Relaxed structures from a DFT study of W at the coincidence interface of Ir(111) with Ti-terminated TiN(111)

They can include metastable forms and reference structures, such as a clean host or a free molecule. Learned potentials proposed many of the starting structures, and made any amorphous part.

A periodic cell (Ir107W), relaxed in r2SCAN:
108
Lattice="11.5349 0 0 0 11.5349 0 0 0 11.5349" pbc="T T T"
Ir 0.003 -0.001 -0.001
Ir 3.841 0 0.001
W 7.689 0 0
Ir 1.922 1.921 0
Ir 5.779 1.911 0
Ir 9.601 1.91 0
Ir 7.69 3.847 0.001
Ir 0.019 3.864 0
Ir 3.825 3.865 -0.001
Ir 1.922 5.767 0
Ir 5.769 5.767 0
Ir 9.61 5.768 0
Ir 0.019 7.67 0.001
Ir 3.825 7.67 0
Ir 7.689 7.688 0
Ir 1.922 9.614 0
Ir 5.778 9.624 0.001
Ir 9.6 9.624 0.001
Ir 1.922 -0.001 1.921
Ir 5.777 0 1.912
Ir 9.602 -0.001 1.912
Ir 3.848 1.923 1.923
Ir 7.689 1.911 1.911
Ir 11.531 1.922 1.923
Ir 1.922 3.842 1.926
Ir 5.767 3.841 1.922
Ir 9.612 3.841 1.923
Ir 3.847 5.767 1.926
Ir 7.69 5.768 1.921
Ir 11.532 5.767 1.926
Ir 1.922 7.692 1.926
Ir 5.767 7.693 1.923
Ir 9.612 7.693 1.923
Ir 3.848 9.612 1.923
Ir 7.69 9.623 1.911
Ir 11.531 9.613 1.923
Ir 7.689 0 3.848
Ir 1.922 1.926 3.843
Ir 5.767 1.923 3.842
Ir 9.612 1.922 3.842
Ir 3.846 3.843 3.843
Ir 11.533 3.843 3.844
Ir 1.922 5.767 3.847
Ir 5.763 5.768 3.843
Ir 9.616 5.767 3.843
Ir 3.846 7.692 3.843
Ir 11.533 7.692 3.843
Ir 1.922 9.608 3.844
Ir 5.767 9.612 3.842
Ir 9.612 9.612 3.842
Ir 0.018 0.001 3.864
Ir 3.825 0 3.864
Ir 7.689 3.864 3.865
Ir 7.69 7.67 3.864
Ir 1.922 0 5.768
Ir 5.769 0 5.767
Ir 9.61 0 5.768
Ir 3.846 1.926 5.768
Ir 7.69 1.921 5.768
Ir 11.532 1.926 5.768
Ir 1.922 3.846 5.768
Ir 5.764 3.843 5.768
Ir 9.616 3.843 5.768
Ir 0.001 5.767 5.768
Ir 3.843 5.767 5.768
Ir 7.689 5.767 5.768
Ir 1.922 7.689 5.768
Ir 5.763 7.692 5.768
Ir 9.615 7.692 5.767
Ir 3.847 9.609 5.768
Ir 7.689 9.614 5.768
Ir 11.533 9.609 5.768
Ir 0.019 0 7.671
Ir 3.826 -0.001 7.671
Ir 7.69 0 7.687
Ir 1.922 1.926 7.692
Ir 5.767 1.922 7.693
Ir 9.612 1.922 7.694
Ir 3.846 3.843 7.692
Ir 11.533 3.843 7.692
Ir 7.689 3.864 7.671
Ir 1.922 5.767 7.688
Ir 5.763 5.768 7.692
Ir 9.616 5.767 7.692
Ir 3.846 7.691 7.692
Ir 7.69 7.671 7.671
Ir 11.533 7.691 7.692
Ir 1.922 9.609 7.692
Ir 5.767 9.613 7.693
Ir 9.612 9.611 7.694
Ir 1.922 0 9.615
Ir 5.777 0 9.623
Ir 9.602 0 9.623
Ir 3.848 1.922 9.613
Ir 7.689 1.912 9.624
Ir 11.531 1.923 9.613
Ir 1.922 3.842 9.609
Ir 5.767 3.841 9.613
Ir 9.612 3.841 9.613
Ir 3.847 5.767 9.609
Ir 7.689 5.767 9.615
Ir 11.532 5.768 9.609
Ir 1.922 7.692 9.609
Ir 5.767 7.694 9.613
Ir 9.612 7.693 9.613
Ir 3.848 9.613 9.612
Ir 7.69 9.623 9.624
Ir 11.531 9.612 9.613

A periodic cell (Ir108W), relaxed in r2SCAN:
109
Lattice="11.5349 0 0 0 11.5349 0 0 0 11.5349" pbc="T T T"
Ir 0.01 0.048 0.045
Ir 0.011 3.798 0.047
Ir 5.783 -0.001 1.921
W 1.314 1.924 1.928
Ir 3.957 1.922 1.92
Ir 7.706 1.923 1.923
Ir 10.603 1.92 1.915
Ir 5.784 3.846 1.921
Ir 9.535 4.097 1.924
Ir 2.009 4.19 1.92
Ir 3.955 5.814 1.921
Ir 7.637 5.803 1.92
Ir 11.532 5.815 1.921
Ir 1.949 7.69 1.921
Ir 5.782 7.69 1.921
Ir 9.611 7.691 1.921
Ir 3.954 9.567 1.922
Ir 7.634 9.576 1.921
Ir 11.532 9.566 1.921
Ir 2.008 11.192 1.919
Ir 9.531 11.281 1.922
Ir 0.009 0.048 3.796
Ir 5.784 1.923 3.843
Ir 0.01 3.8 3.798
Ir 3.858 3.855 3.854
Ir 7.698 3.852 3.851
Ir 1.939 5.806 3.894
Ir 5.785 5.781 3.86
Ir 9.617 5.795 3.864
Ir 0.011 7.69 3.855
Ir 3.862 7.691 3.854
Ir 7.698 7.69 3.85
Ir 1.939 9.574 3.894
Ir 5.784 9.6 3.86
Ir 9.618 9.585 3.865
Ir 3.857 11.527 3.854
Ir 7.699 11.529 3.851
Ir 9.535 1.925 4.093
Ir 2.01 1.923 4.191
Ir 3.957 1.923 5.814
Ir 7.636 1.922 5.8
Ir 11.532 1.922 5.813
Ir 1.94 3.898 5.806
Ir 5.785 3.862 5.78
Ir 9.618 3.868 5.793
Ir 0.004 5.778 5.775
Ir 3.861 5.779 5.776
Ir 7.705 5.777 5.774
Ir 1.929 7.69 5.774
Ir 5.781 7.69 5.778
Ir 9.624 7.69 5.764
Ir 0.005 9.603 5.776
Ir 3.861 9.602 5.777
Ir 7.706 9.605 5.774
Ir 1.938 11.484 5.805
Ir 5.784 11.519 5.78
Ir 9.618 11.514 5.793
Ir 1.95 1.924 7.689
Ir 5.782 1.923 7.688
Ir 9.61 1.922 7.688
Ir 0.011 3.856 7.688
Ir 3.862 3.856 7.69
Ir 7.697 3.854 7.688
Ir 1.93 5.776 7.689
Ir 5.781 5.779 7.689
Ir 9.626 5.765 7.688
Ir 0.007 7.691 7.689
Ir 3.848 7.69 7.688
Ir 7.717 7.691 7.688
Ir 1.929 9.605 7.689
Ir 5.782 9.602 7.688
Ir 9.625 9.616 7.688
Ir 0.009 11.525 7.689
Ir 3.861 11.524 7.689
Ir 7.697 11.529 7.687
Ir 3.955 1.924 9.566
Ir 7.635 1.923 9.573
Ir 11.533 1.924 9.565
Ir 1.937 3.896 9.573
Ir 5.785 3.862 9.598
Ir 9.618 3.867 9.583
Ir 0.005 5.778 9.601
Ir 3.86 5.779 9.6
Ir 7.704 5.776 9.603
Ir 1.931 7.691 9.602
Ir 5.782 7.69 9.599
Ir 9.626 7.691 9.614
Ir 0.005 9.603 9.602
Ir 3.861 9.601 9.6
Ir 7.704 9.605 9.604
Ir 1.938 11.485 9.573
Ir 5.784 11.518 9.597
Ir 9.616 11.514 9.583
Ir 2.007 1.923 11.193
Ir 9.531 1.923 11.278
Ir 5.783 1.923 11.533
Ir 3.858 3.855 11.523
Ir 7.7 3.852 11.526
Ir 1.939 5.808 11.483
Ir 5.785 5.781 11.517
Ir 9.618 5.794 11.512
Ir 0.009 7.691 11.521
Ir 3.861 7.69 11.524
Ir 7.697 7.69 11.526
Ir 1.939 9.575 11.483
Ir 5.783 9.6 11.517
Ir 9.617 9.587 11.512
Ir 3.859 11.525 11.523
Ir 7.699 11.529 11.526

A periodic cell (Ir95N39Ti52W), relaxed in r2SCAN with the first 42 atoms held:
187
Lattice="10.8748 0 0 -5.4374 9.4178 0 5.4374 -3.1393 22.7769" pbc="T T T"
N 8.325 -2.415 18.509
N 11.258 -1.698 18.538
N 14.237 -1.001 18.509
N 6.295 -0.256 18.518
N 9.211 0.513 18.538
N 12.149 1.181 18.538
N 10.056 3.412 18.509
N 2.066 4.091 18.518
N 7.945 5.579 18.518
N -0.002 6.277 18.484
N 4.222 1.892 18.575
N 7.121 2.71 18.575
N 4.963 4.812 18.575
Ti 12.946 -2.128 19.702
Ti 5.066 -1.48 19.694
Ti 7.995 -0.733 19.702
Ti 10.873 -0.001 19.678
Ti 2.955 0.66 19.691
Ti 5.984 1.402 19.691
Ti 8.822 2.229 19.691
Ti 11.678 2.857 19.702
Ti 3.658 3.531 19.691
Ti 6.664 4.481 19.691
Ti 9.62 5.127 19.694
Ti 1.621 5.767 19.694
Ti 4.53 6.526 19.691
Ir 9.544 -0.803 21.832
Ir 12.232 -0.751 21.832
Ir 10.843 1.551 21.832
Ir -0.002 6.277 21.841
Ir 4.015 -0.765 21.875
Ir 6.721 -0.771 21.879
Ir 8.104 1.493 21.891
Ir 2.676 1.65 21.891
Ir 9.526 3.86 21.875
Ir 1.407 3.979 21.879
Ir 8.178 6.206 21.879
Ir 2.766 6.319 21.875
Ir 5.526 6.272 21.891
Ir 5.365 1.597 22.014
Ir 6.806 3.848 22.014
Ir 4.136 3.97 22.014
Ir -0.025 1.558 1.378
Ir 2.7 1.57 1.372
Ir 5.458 1.57 1.365
Ir 8.16 1.556 1.367
Ir -1.404 3.924 1.403
Ir 1.319 3.899 1.397
Ir 4.063 3.903 1.364
Ir 6.778 3.945 1.363
Ir 2.737 6.243 1.406
Ir -2.726 6.328 1.397
Ir -0.002 6.281 1.443
Ir 5.44 6.294 1.368
Ir 1.398 8.614 1.4
Ir 4.095 8.621 1.38
Ir -4.081 8.659 1.379
Ir -1.34 8.671 1.403
Ir 1.353 0.796 3.593
Ir 4.076 0.806 3.6
Ir 6.795 0.788 3.599
Ir 9.509 0.781 3.594
Ir -0.034 3.14 3.578
Ir 2.713 3.137 3.599
Ir 5.444 3.148 3.567
Ir 8.136 3.138 3.597
Ir -1.375 5.499 3.61
Ir 1.36 5.481 3.611
Ir 4.086 5.481 3.6
Ir 6.792 5.499 3.596
Ir 2.733 7.837 3.599
Ir -2.721 7.862 3.58
Ir 0.002 7.862 3.611
Ir 5.443 7.851 3.593
Ir 2.716 0.019 5.829
Ir 5.452 0.009 5.81
Ir 8.169 0.013 5.816
Ir 10.869 0.002 5.816
Ir 1.362 2.336 5.827
Ir 4.063 2.341 5.843
Ir 6.791 2.368 5.815
Ir 9.511 2.361 5.809
Ir -0.014 4.698 5.799
Ir 2.712 4.694 5.811
Ir 5.424 4.706 5.817
Ir 8.134 4.724 5.817
Ir -1.375 7.082 5.797
Ir 1.362 7.061 5.803
Ir 4.078 7.062 5.82
Ir 6.785 7.081 5.809
Ir 6.831 -0.777 8.002
Ir 9.526 -0.8 8.043
Ir 4.106 -0.742 8.007
Ir 12.244 -0.749 8.044
Ir 5.444 1.584 8.026
Ir 8.145 1.587 8.043
Ir 10.859 1.572 8.042
Ir 1.339 3.884 8.004
Ir 4.064 3.895 8.027
Ir 6.766 3.939 8.03
Ir 9.477 3.945 8.01
Ir 2.716 6.234 8.009
Ir -0.007 6.286 7.968
Ir 5.423 6.268 8.044
Ir 8.128 6.323 8.003
W 2.726 1.57 8.079
Ir 1.291 5.457 10.175
Ir -1.376 5.574 10.167
Ir 0.063 7.829 10.173
Ir 1.319 0.804 10.34
Ir 4.148 0.771 10.293
Ir 6.851 0.768 10.313
Ir -0.09 3.149 10.304
Ir 2.658 3.123 10.306
Ir 8.127 3.209 10.295
Ir 4.02 5.447 10.308
Ir 6.776 5.559 10.305
Ir 2.75 7.776 10.283
Ir -2.67 7.927 10.305
Ir 9.511 0.752 10.353
Ir 5.43 3.142 10.362
Ir 5.461 7.872 10.359
Ti 4.892 -1.423 12.501
Ti 7.915 -0.666 12.494
Ti 10.865 -0.015 12.515
Ti 2.873 0.733 12.483
Ti 5.811 1.476 12.499
Ti 8.799 2.123 12.484
Ti 0.895 2.881 12.505
Ti 3.821 3.641 12.5
Ti 6.69 4.284 12.493
Ti 9.649 4.93 12.493
Ti 1.779 5.874 12.498
Ti 4.633 6.548 12.487
Ti 7.487 7.184 12.495
N 9.596 -1.188 13.648
N 12.534 -0.52 13.647
N 0.472 4.597 13.614
N -1.689 6.7 13.613
N 1.214 7.517 13.611
N 4.575 0.247 13.657
N 7.509 0.994 13.678
N 10.483 1.69 13.65
N 2.546 2.41 13.678
N 5.435 3.136 13.705
N 8.365 3.833 13.665
N 3.37 5.32 13.673
N 6.253 5.999 13.677
Ti 6.261 -0.236 14.844
Ti 2.103 4.105 14.847
Ti 7.944 5.537 14.843
Ti -0.001 6.272 14.81
Ti 11.277 -1.703 14.872
Ti 3.329 -0.98 14.854
Ti 9.198 0.497 14.869
Ti 12.141 1.194 14.869
Ti 4.186 1.919 14.862
Ti 7.112 2.664 14.861
Ti 10.05 3.37 14.857
Ti 5.01 4.824 14.864
Ti 2.924 7.018 14.855
N 12.956 -2.189 16.087
N 5.013 -1.456 16.074
N 7.938 -0.714 16.087
N 10.873 -0.003 16.093
N 2.932 0.707 16.099
N 5.857 1.449 16.112
N 8.79 2.183 16.1
N 11.725 2.894 16.088
N 3.765 3.613 16.113
N 6.686 4.344 16.113
N 9.623 5.067 16.075
N 1.67 5.797 16.075
N 4.584 6.518 16.1
Ti 6.685 -1.928 17.325
Ti 9.605 -1.2 17.318
Ti 12.545 -0.502 17.319
Ti 4.609 0.229 17.343
Ti 7.541 0.975 17.331
Ti 10.47 1.694 17.317
Ti 2.508 2.394 17.331
Ti 8.365 3.875 17.342
Ti 0.425 4.587 17.326
Ti 3.332 5.306 17.342
Ti 6.256 6.042 17.332
Ti 9.197 6.749 17.326
Ti 5.435 3.137 17.378

A periodic cell (Ir95N39Ti52W), relaxed in r2SCAN with the first 42 atoms held:
187
Lattice="10.8748 0 0 -5.4374 9.4178 0 5.4374 -3.1393 22.7769" pbc="T T T"
N 8.325 -2.415 18.509
N 11.258 -1.698 18.538
N 14.237 -1.001 18.509
N 6.295 -0.256 18.518
N 9.211 0.513 18.538
N 12.149 1.181 18.538
N 10.056 3.412 18.509
N 2.066 4.091 18.518
N 7.945 5.579 18.518
N -0.002 6.277 18.484
N 4.222 1.892 18.575
N 7.121 2.71 18.575
N 4.963 4.812 18.575
Ti 12.946 -2.128 19.702
Ti 5.066 -1.48 19.694
Ti 7.995 -0.733 19.702
Ti 10.873 -0.001 19.678
Ti 2.955 0.66 19.691
Ti 5.984 1.402 19.691
Ti 8.822 2.229 19.691
Ti 11.678 2.857 19.702
Ti 3.658 3.531 19.691
Ti 6.664 4.481 19.691
Ti 9.62 5.127 19.694
Ti 1.621 5.767 19.694
Ti 4.53 6.526 19.691
Ir 9.544 -0.803 21.832
Ir 12.232 -0.751 21.832
Ir 10.843 1.551 21.832
Ir -0.002 6.277 21.841
Ir 4.015 -0.765 21.875
Ir 6.721 -0.771 21.879
Ir 8.104 1.493 21.891
Ir 2.676 1.65 21.891
Ir 9.526 3.86 21.875
Ir 1.407 3.979 21.879
Ir 8.178 6.206 21.879
Ir 2.766 6.319 21.875
Ir 5.526 6.272 21.891
Ir 5.365 1.597 22.014
Ir 6.806 3.848 22.014
Ir 4.136 3.97 22.014
Ir -0.024 1.557 1.379
Ir 2.702 1.569 1.365
Ir 5.459 1.571 1.371
Ir 8.161 1.556 1.366
Ir -1.408 3.922 1.4
Ir 1.321 3.897 1.397
Ir 4.066 3.902 1.364
Ir 6.779 3.945 1.365
Ir 2.739 6.242 1.406
Ir -2.727 6.326 1.4
Ir -0.003 6.282 1.439
Ir 5.442 6.292 1.369
Ir 1.399 8.614 1.398
Ir 4.096 8.62 1.381
Ir -4.08 8.658 1.38
Ir -1.342 8.671 1.403
Ir 1.355 0.795 3.593
Ir 4.081 0.803 3.601
Ir 6.797 0.787 3.599
Ir 9.507 0.781 3.593
Ir -0.022 3.133 3.599
Ir 2.701 3.144 3.572
Ir 5.435 3.138 3.596
Ir 8.146 3.141 3.575
Ir -1.373 5.497 3.61
Ir 1.36 5.482 3.608
Ir 4.087 5.48 3.599
Ir 6.793 5.494 3.598
Ir 0.007 7.846 3.588
Ir 2.731 7.838 3.602
Ir 5.444 7.849 3.592
Ir -2.717 7.872 3.602
Ir 2.718 0.003 5.816
Ir 5.453 0.023 5.827
Ir 8.172 0.003 5.81
Ir 10.874 0.007 5.823
Ir 1.359 2.345 5.807
Ir 4.092 2.341 5.838
Ir 6.783 2.354 5.844
Ir 9.505 2.36 5.811
Ir -0.01 4.702 5.807
Ir 2.716 4.685 5.808
Ir 5.428 4.712 5.82
Ir 8.137 4.716 5.807
Ir -1.362 7.08 5.798
Ir 1.362 7.065 5.796
Ir 4.074 7.06 5.82
Ir 6.785 7.075 5.817
Ir 6.832 -0.766 8.002
Ir 9.525 -0.8 8.042
Ir 12.246 -0.761 8.044
Ir 4.117 -0.75 8.011
Ir 2.742 1.569 8.044
Ir 8.142 1.585 8.037
Ir 10.855 1.571 8.044
Ir 1.344 3.886 8.005
Ir 4.083 3.891 8.029
Ir 6.768 3.929 8.03
Ir 9.469 3.945 8.01
Ir 2.718 6.24 8.01
Ir -0.004 6.286 7.967
Ir 5.426 6.263 8.042
Ir 8.13 6.315 8.007
W 5.459 1.581 8.053
Ir 1.301 5.456 10.164
Ir -1.375 5.571 10.167
Ir 0.069 7.828 10.178
Ir 4.143 0.773 10.301
Ir 6.863 0.761 10.3
Ir 9.516 0.753 10.349
Ir -0.089 3.147 10.285
Ir 2.672 3.101 10.322
Ir 5.438 3.155 10.336
Ir 8.129 3.213 10.316
Ir 4.024 5.445 10.308
Ir 6.78 5.561 10.318
Ir 2.756 7.775 10.293
Ir -2.672 7.925 10.296
Ir 5.466 7.871 10.348
Ir 1.332 0.804 10.361
Ti 4.884 -1.414 12.497
Ti 7.921 -0.674 12.504
Ti 10.871 -0.007 12.51
Ti 2.867 0.732 12.496
Ti 5.791 1.481 12.483
Ti 8.798 2.122 12.484
Ti 0.898 2.883 12.496
Ti 3.805 3.643 12.502
Ti 6.699 4.287 12.502
Ti 9.644 4.933 12.494
Ti 1.775 5.876 12.495
Ti 4.633 6.549 12.483
Ti 7.486 7.183 12.497
N 9.595 -1.188 13.649
N 12.533 -0.517 13.65
N 10.485 1.692 13.649
N 0.469 4.599 13.61
N -1.691 6.701 13.613
N 1.212 7.518 13.611
N 4.575 0.249 13.666
N 7.503 0.995 13.671
N 2.542 2.411 13.68
N 5.436 3.137 13.7
N 8.364 3.833 13.67
N 3.366 5.321 13.671
N 6.252 6 13.68
Ti 6.26 -0.235 14.841
Ti 2.098 4.106 14.848
Ti 7.943 5.538 14.848
Ti -0.003 6.275 14.809
Ti 11.275 -1.7 14.87
Ti 3.327 -0.981 14.857
Ti 9.2 0.497 14.869
Ti 12.137 1.196 14.872
Ti 4.187 1.923 14.862
Ti 7.108 2.659 14.858
Ti 10.049 3.372 14.854
Ti 5.009 4.824 14.862
Ti 2.925 7.015 14.856
N 12.954 -2.189 16.088
N 5.013 -1.455 16.073
N 7.936 -0.713 16.086
N 10.871 -0.003 16.094
N 2.932 0.708 16.1
N 5.856 1.45 16.111
N 8.789 2.182 16.099
N 11.723 2.895 16.088
N 3.764 3.614 16.112
N 6.685 4.343 16.113
N 9.623 5.068 16.075
N 1.668 5.797 16.075
N 4.583 6.517 16.1
Ti 6.684 -1.928 17.325
Ti 9.604 -1.2 17.317
Ti 12.544 -0.502 17.319
Ti 4.609 0.229 17.341
Ti 7.541 0.976 17.332
Ti 10.469 1.695 17.316
Ti 2.509 2.393 17.332
Ti 8.365 3.874 17.341
Ti 0.424 4.587 17.326
Ti 3.332 5.305 17.342
Ti 6.255 6.042 17.333
Ti 9.197 6.749 17.327
Ti 5.436 3.138 17.379

A periodic cell (Ir95N39Ti52W), relaxed in r2SCAN with the first 42 atoms held:
187
Lattice="10.8748 0 0 -5.4374 9.4178 0 5.4374 -3.1393 22.7769" pbc="T T T"
N 8.325 -2.415 18.509
N 11.258 -1.698 18.538
N 14.237 -1.001 18.509
N 6.295 -0.256 18.518
N 9.211 0.513 18.538
N 12.149 1.181 18.538
N 10.056 3.412 18.509
N 2.066 4.091 18.518
N 7.945 5.579 18.518
N -0.002 6.277 18.484
N 4.222 1.892 18.575
N 7.121 2.71 18.575
N 4.963 4.812 18.575
Ti 12.946 -2.128 19.702
Ti 5.066 -1.48 19.694
Ti 7.995 -0.733 19.702
Ti 10.873 -0.001 19.678
Ti 2.955 0.66 19.691
Ti 5.984 1.402 19.691
Ti 8.822 2.229 19.691
Ti 11.678 2.857 19.702
Ti 3.658 3.531 19.691
Ti 6.664 4.481 19.691
Ti 9.62 5.127 19.694
Ti 1.621 5.767 19.694
Ti 4.53 6.526 19.691
Ir 9.544 -0.803 21.832
Ir 12.232 -0.751 21.832
Ir 10.843 1.551 21.832
Ir -0.002 6.277 21.841
Ir 4.015 -0.765 21.875
Ir 6.721 -0.771 21.879
Ir 8.104 1.493 21.891
Ir 2.676 1.65 21.891
Ir 9.526 3.86 21.875
Ir 1.407 3.979 21.879
Ir 8.178 6.206 21.879
Ir 2.766 6.319 21.875
Ir 5.526 6.272 21.891
Ir 5.365 1.597 22.014
Ir 6.806 3.848 22.014
Ir 4.136 3.97 22.014
Ir -0.027 1.561 1.377
Ir 2.7 1.57 1.364
Ir 5.459 1.57 1.364
Ir 8.16 1.558 1.365
Ir -1.407 3.925 1.405
Ir 1.316 3.9 1.4
Ir 4.064 3.903 1.365
Ir 6.78 3.947 1.366
Ir 2.736 6.244 1.404
Ir -2.726 6.326 1.401
Ir -0.004 6.28 1.442
Ir 5.442 6.294 1.367
Ir 1.397 8.613 1.398
Ir 4.094 8.622 1.384
Ir -4.082 8.658 1.377
Ir -1.342 8.669 1.405
Ir 1.361 0.801 3.568
Ir 4.077 0.804 3.597
Ir 6.787 0.793 3.574
Ir 9.507 0.777 3.592
Ir -0.023 3.131 3.601
Ir 2.712 3.14 3.596
Ir 5.433 3.14 3.592
Ir 8.136 3.134 3.601
Ir -1.376 5.5 3.61
Ir 1.362 5.486 3.611
Ir 4.088 5.471 3.573
Ir 6.788 5.5 3.599
Ir 2.734 7.838 3.602
Ir -2.725 7.873 3.602
Ir 0.006 7.861 3.611
Ir 5.438 7.851 3.594
Ir 2.711 0.011 5.811
Ir 5.455 0.014 5.809
Ir 8.176 0.003 5.823
Ir 10.858 -0.001 5.833
Ir 1.35 2.339 5.808
Ir 4.078 2.351 5.826
Ir 6.795 2.361 5.815
Ir 9.506 2.361 5.812
Ir -0.009 4.702 5.805
Ir 2.719 4.696 5.807
Ir 5.42 4.717 5.818
Ir 8.13 4.722 5.816
Ir -1.37 7.085 5.805
Ir 1.363 7.064 5.799
Ir 4.074 7.083 5.837
Ir 6.781 7.078 5.81
Ir 4.108 -0.752 8.01
Ir 6.847 -0.783 8.005
Ir 12.225 -0.761 8.042
Ir 2.722 1.573 8.043
Ir 5.459 1.583 8.03
Ir 8.152 1.574 8.043
Ir 10.839 1.566 8.042
Ir 1.334 3.897 8.005
Ir 4.073 3.912 8.031
Ir 6.773 3.938 8.03
Ir 9.469 3.946 8.009
Ir 2.718 6.246 8.006
Ir -0.008 6.283 7.966
Ir 5.417 6.286 8.043
Ir 8.124 6.32 8.003
W 9.522 -0.797 8.069
Ir 1.286 5.457 10.177
Ir -1.382 5.571 10.168
Ir 0.055 7.827 10.168
Ir 4.143 0.776 10.3
Ir 6.855 0.766 10.325
Ir 9.511 0.766 10.327
Ir 2.66 3.11 10.301
Ir 5.434 3.146 10.339
Ir -0.096 3.154 10.295
Ir 8.128 3.211 10.306
Ir 4.015 5.448 10.319
Ir 6.778 5.561 10.315
Ir 2.734 7.768 10.281
Ir -2.674 7.928 10.295
Ir 5.479 7.868 10.344
Ir 1.321 0.807 10.368
Ti 4.897 -1.415 12.496
Ti 7.925 -0.657 12.503
Ti 10.873 -0.009 12.512
Ti 2.877 0.722 12.485
Ti 5.803 1.474 12.494
Ti 8.793 2.133 12.493
Ti 0.9 2.879 12.497
Ti 3.812 3.64 12.492
Ti 6.688 4.285 12.493
Ti 9.648 4.932 12.493
Ti 1.774 5.864 12.505
Ti 4.629 6.547 12.491
Ti 7.494 7.178 12.5
N 9.597 -1.187 13.65
N 12.535 -0.522 13.648
N 10.485 1.691 13.647
N 0.473 4.596 13.614
N -1.686 6.702 13.613
N 1.218 7.518 13.607
N 4.577 0.247 13.666
N 7.507 0.996 13.679
N 2.545 2.407 13.675
N 5.435 3.135 13.701
N 8.365 3.833 13.668
N 3.37 5.318 13.673
N 6.255 5.998 13.68
Ti 6.263 -0.239 14.844
Ti 2.103 4.103 14.848
Ti 7.944 5.535 14.845
Ti 0 6.274 14.809
Ti 11.276 -1.702 14.868
Ti 3.329 -0.982 14.856
Ti 9.203 0.497 14.87
Ti 12.141 1.193 14.868
Ti 4.187 1.921 14.863
Ti 7.11 2.661 14.862
Ti 10.055 3.37 14.855
Ti 5.01 4.823 14.862
Ti 2.925 7.016 14.855
N 12.956 -2.19 16.087
N 5.014 -1.456 16.075
N 7.939 -0.714 16.087
N 10.873 -0.004 16.094
N 2.933 0.707 16.1
N 5.857 1.449 16.112
N 8.791 2.183 16.1
N 11.725 2.893 16.088
N 3.766 3.613 16.113
N 6.686 4.343 16.113
N 9.623 5.067 16.075
N 1.669 5.797 16.075
N 4.584 6.517 16.1
Ti 6.684 -1.929 17.325
Ti 9.605 -1.2 17.317
Ti 12.545 -0.502 17.318
Ti 4.609 0.229 17.341
Ti 7.541 0.975 17.332
Ti 10.47 1.694 17.317
Ti 2.509 2.393 17.331
Ti 8.366 3.874 17.342
Ti 0.425 4.588 17.325
Ti 3.333 5.305 17.341
Ti 6.257 6.042 17.331
Ti 9.198 6.748 17.327
Ti 5.435 3.137 17.378
